Relaxed surfaces of BaGeAg2S4 (Ama2)

Miller indices refer to the conventional cell with roughly a = 10.9 Å, b = 11.0 Å, c = 6.5 Å. A slab's termination, or an adsorbate's site, needn't be the most stable one. Unless it was free, the lattice is the bulk crystal's, which may come from another functional.

A (100) slab (8 Ag, 4 Ba, 4 Ge and 16 S atoms), relaxed in r2SCAN+rVV10 with the first 10 atoms held:
32
Lattice="6.4765 0 0 0 10.8463 0 0 0 26.7819" pbc="T T F"
Ag 2.869 2.06 12.044
Ag 6.107 7.483 12.044
S 5.223 2.812 12.433
S 1.985 8.235 12.433
Ba 6.444 0 13.391
Ba 3.206 5.423 13.391
S 1.985 2.611 14.349
S 5.223 8.034 14.349
Ag 6.107 3.363 14.738
Ag 2.869 8.786 14.738
Ba 6.201 10.439 8.541
S 5.506 2.636 8.745
S 2.213 8.45 8.694
Ag 3.211 2.951 9.407
Ag 0.806 6.685 9.624
S 5.022 5.82 10.46
S 1.669 0.48 10.624
Ge 5.993 3.818 10.579
S 1.682 4.334 10.675
Ge 2.709 9.352 10.659
S 4.855 9.646 11.009
S 1.617 6.623 15.773
S 4.921 1.089 16.107
Ge 5.948 6.917 16.123
Ge 2.755 1.605 16.203
S 4.907 4.943 16.158
S 1.784 10.45 16.322
Ag 4.044 9.585 17.158
Ag 6.449 2.472 17.375
S 2.268 2.787 18.037
S 5.452 7.82 18.088
Ba 2.963 5.831 18.241

A (100) slab (4 Ag, 2 Ba, 2 Ge and 8 S atoms), relaxed in r2SCAN+rVV10 with the first 7 atoms held:
16
Lattice="6.3164 0 0 -2.9961 5.5606 0 0 0 25.3839" pbc="T T F"
Ba 3.304 5.533 10.645
S 3.259 0.365 11.603
Ag -0.298 3.519 11.993
S 0.505 1.593 13.391
Ge 2.745 1.588 13.391
S 3.542 3.627 13.391
Ag -0.298 3.519 14.789
S 1.16 1.089 7.859
S 1.625 4.748 8.034
Ge 0.513 3.012 8.45
Ag 3.334 1.154 9.028
S -1.292 2.968 9.662
S 3.284 0.374 15.158
Ba 0.311 0.066 16.182
Ag 3.969 2.073 16.618
S -0.67 3.455 17.355

A (211) slab (12 Ag, 6 Ba, 6 Ge and 24 S atoms), relaxed in r2SCAN+rVV10 with the first 19 atoms held:
48
Lattice="6.3164 0 0 -0.3242 15.6296 0 0 0 28.0393" pbc="T T F"
S 3.259 11.987 11.807
S 1.513 6.203 12.315
S 5.092 8.737 12.325
Ag 3.022 0.309 12.383
Ag 0.243 3.705 12.816
S 2.096 2.268 13.688
S 4.483 4.834 13.666
S 0.505 12.37 13.942
Ge 2.745 12.374 13.938
Ag 6.018 10.017 14.3
S 3.259 14.5 14.351
Ag 0.243 5.67 14.806
Ba 3.304 7.638 14.756
Ba -0.017 15.452 14.756
Ge 3.416 3.433 15.05
S 3.542 10.923 15.371
S 0.263 8.031 15.714
S 4.833 2.246 16.222
S 2.096 4.78 16.232
S 0.048 14.225 8.466
Ag 2.288 14.843 9.134
S 1.057 2.087 9.378
Ag 6.183 4.015 9.767
S 5.152 6.123 9.76
S 1.199 8.762 9.753
Ge 6.25 0.199 9.932
Ag 3.061 7.226 9.875
S 4.123 0.789 10.111
Ba 0.093 12.022 10.912
Ba 3.184 3.633 11.052
Ge 0.074 7.416 11.143
Ag 2.957 9.612 11.311
S 0.32 15.007 11.816
Ag -0.082 11.808 16.432
Ag 3.402 15.501 16.882
S 1.623 0.941 17.489
S 5.202 13.935 17.508
Ge 5.873 8.344 17.845
S 3.668 8.504 17.788
Ag 2.325 6.536 18.119
Ba 0.145 3.472 18.445
S 0.196 10.378 18.479
Ba 3.264 11.529 18.466
Ge 0.207 15.182 18.848
S 0.081 6.595 19.092
S 1.512 13.788 19.937
Ag 3.355 15.282 19.941
S 5.681 0.909 20.153

A (120) slab (24 Ag, 12 Ba, 12 Ge and 48 S atoms), relaxed in r2SCAN+rVV10 with the first 42 atoms held:
96
Lattice="12.6688 0 0 3.3108 12.5226 0 0 0 30.4129" pbc="T T F"
S 0.811 1.082 12.261
S 2.466 7.344 12.261
Ba 8.034 1.259 12.775
Ag 13.422 3.533 12.763
Ag 4.474 5.898 12.788
Ba 9.69 7.52 12.775
Ag 15.077 9.794 12.763
Ag 6.13 12.16 12.788
S 3.213 3.797 13.289
S 4.868 10.058 13.289
S 11.809 5.243 13.647
S 13.465 11.505 13.647
Ag 6.898 5.257 14.026
Ag 8.553 11.519 14.026
S 6.312 2.977 14.873
S 7.968 9.239 14.873
Ge 4.104 2.748 15.039
Ge 5.76 9.009 15.039
S 10.295 2.227 15.05
S 11.951 8.489 15.05
Ba 0.125 0 15.206
Ba 1.78 6.262 15.206
S 3.398 0.702 15.363
Ge 10.692 4.356 15.374
S 5.053 6.963 15.363
Ge 12.348 10.617 15.374
S 8.886 5.646 15.54
S 10.542 11.907 15.54
Ag 7.849 1.657 16.387
Ag 9.504 7.918 16.387
S 3.572 4.071 16.766
S 5.228 10.333 16.766
S 11.986 4.827 17.123
S 13.641 11.088 17.123
Ag 10.273 1.016 17.625
Ba 6.54 5.003 17.638
Ag 11.928 7.277 17.625
Ba 8.196 11.265 17.638
Ag 1.325 3.381 17.65
Ag 2.98 9.643 17.65
S 12.732 1.28 18.152
S 14.388 7.541 18.152
S 6.546 5.855 8.186
S 8.305 12.352 8.208
Ag 2.689 0.164 8.4
Ba 11.456 3.75 8.459
Ag 4.263 6.24 8.492
S 2.346 7.583 8.639
S 0.666 1.336 8.651
Ag 6.63 1.561 9.156
Ag 9.842 7.847 9.483
S 11.159 11.894 10.031
S 9.479 5.405 10.112
Ge 9.018 11.429 10.145
Ge 7.243 5.255 10.161
S 15.253 10.947 10.2
S 13.645 4.687 10.283
Ge 13.938 6.889 10.431
Ba 4.936 8.839 10.435
S 8.204 9.415 10.441
Ge 12.251 0.556 10.484
S 10.379 1.782 10.524
Ba 3.367 2.596 10.49
S 12.069 8.044 10.662
S 6.5 3.296 10.819
Ag 12.878 10.38 11.043
S 5.022 0.242 11.842
Ag 10.788 3.831 11.852
S 6.708 6.62 11.861
Ag 3.759 2.322 18.534
S 8.667 2.731 18.532
S 10.314 8.881 18.591
Ag 5.154 9.032 19.451
S 10.576 12.246 19.69
S 4.688 6.607 19.788
Ge 0.885 0.212 19.919
S 3.115 0.357 19.879
S 8.695 5.929 19.926
Ba 13.009 10.039 19.921
Ba 11.205 3.877 19.973
Ge 2.488 6.553 20
S 1.645 4.5 20.139
S 3.399 10.734 20.21
Ge 7.56 1.819 20.262
S 5.679 3.031 20.301
Ge 9.006 8.08 20.254
S 7.418 9.579 20.337
Ag 6.533 5.333 20.946
Ag 9.739 10.733 21.354
S 12.995 1.416 21.752
S 14.557 7.696 21.791
Ba 3.129 2.61 21.935
Ag 10.66 1.265 21.961
Ag 12.219 7.615 21.978
S 8.527 2.175 22.192
S 10.027 8.41 22.243

A (110) slab (12 Ag, 6 Ba, 6 Ge and 24 S atoms), relaxed in r2SCAN+rVV10 with the first 18 atoms held:
48
Lattice="6.4765 0 0 0 15.4352 0 0 0 28.3423" pbc="T T F"
S 1.627 10.036 11.969
S 4.865 1.78 12.514
Ag 6.107 15.042 12.725
S 1.985 6.66 12.843
S 1.985 14.236 12.986
S 4.93 8.937 13.083
Ge 2.771 8.683 13.34
Ag 6.107 6.409 13.652
Ba 3.206 4.003 14.171
Ba 6.444 11.72 14.171
Ag 6.107 1.596 14.69
Ge 2.771 14.758 15.003
S 4.93 14.504 15.26
S 1.985 9.204 15.356
S 1.985 1.345 15.499
Ag 6.107 8.398 15.617
S 4.865 6.225 15.828
S 1.627 13.404 16.373
S 4.907 13.867 8.028
Ag 5.819 0.547 8.503
S 5.464 10.437 8.86
S 5.347 2.79 9.019
Ag 3.206 11.247 8.972
S 1.626 13.017 9.292
Ge 5.955 12.538 9.44
Ba 3.172 0.111 10.38
Ba 6.377 8.029 10.568
Ag 2.85 4.926 11.049
Ge 5.985 3.119 11.076
S 1.655 2.843 11.466
S 5.262 5.203 11.545
S 5.174 12.998 11.509
Ag 2.801 12.17 11.633
Ag 2.801 11.27 16.71
S 5.262 2.802 16.798
S 5.174 10.442 16.833
S 1.655 5.163 16.876
Ag 2.85 3.079 17.293
Ge 5.985 4.886 17.267
Ba 6.377 15.411 17.774
Ba 3.172 7.894 17.962
Ge 5.955 10.903 18.903
S 1.626 10.423 19.05
S 5.347 5.216 19.323
Ag 3.206 12.194 19.37
S 5.464 13.003 19.483
Ag 5.819 7.458 19.84
S 4.907 9.574 20.314
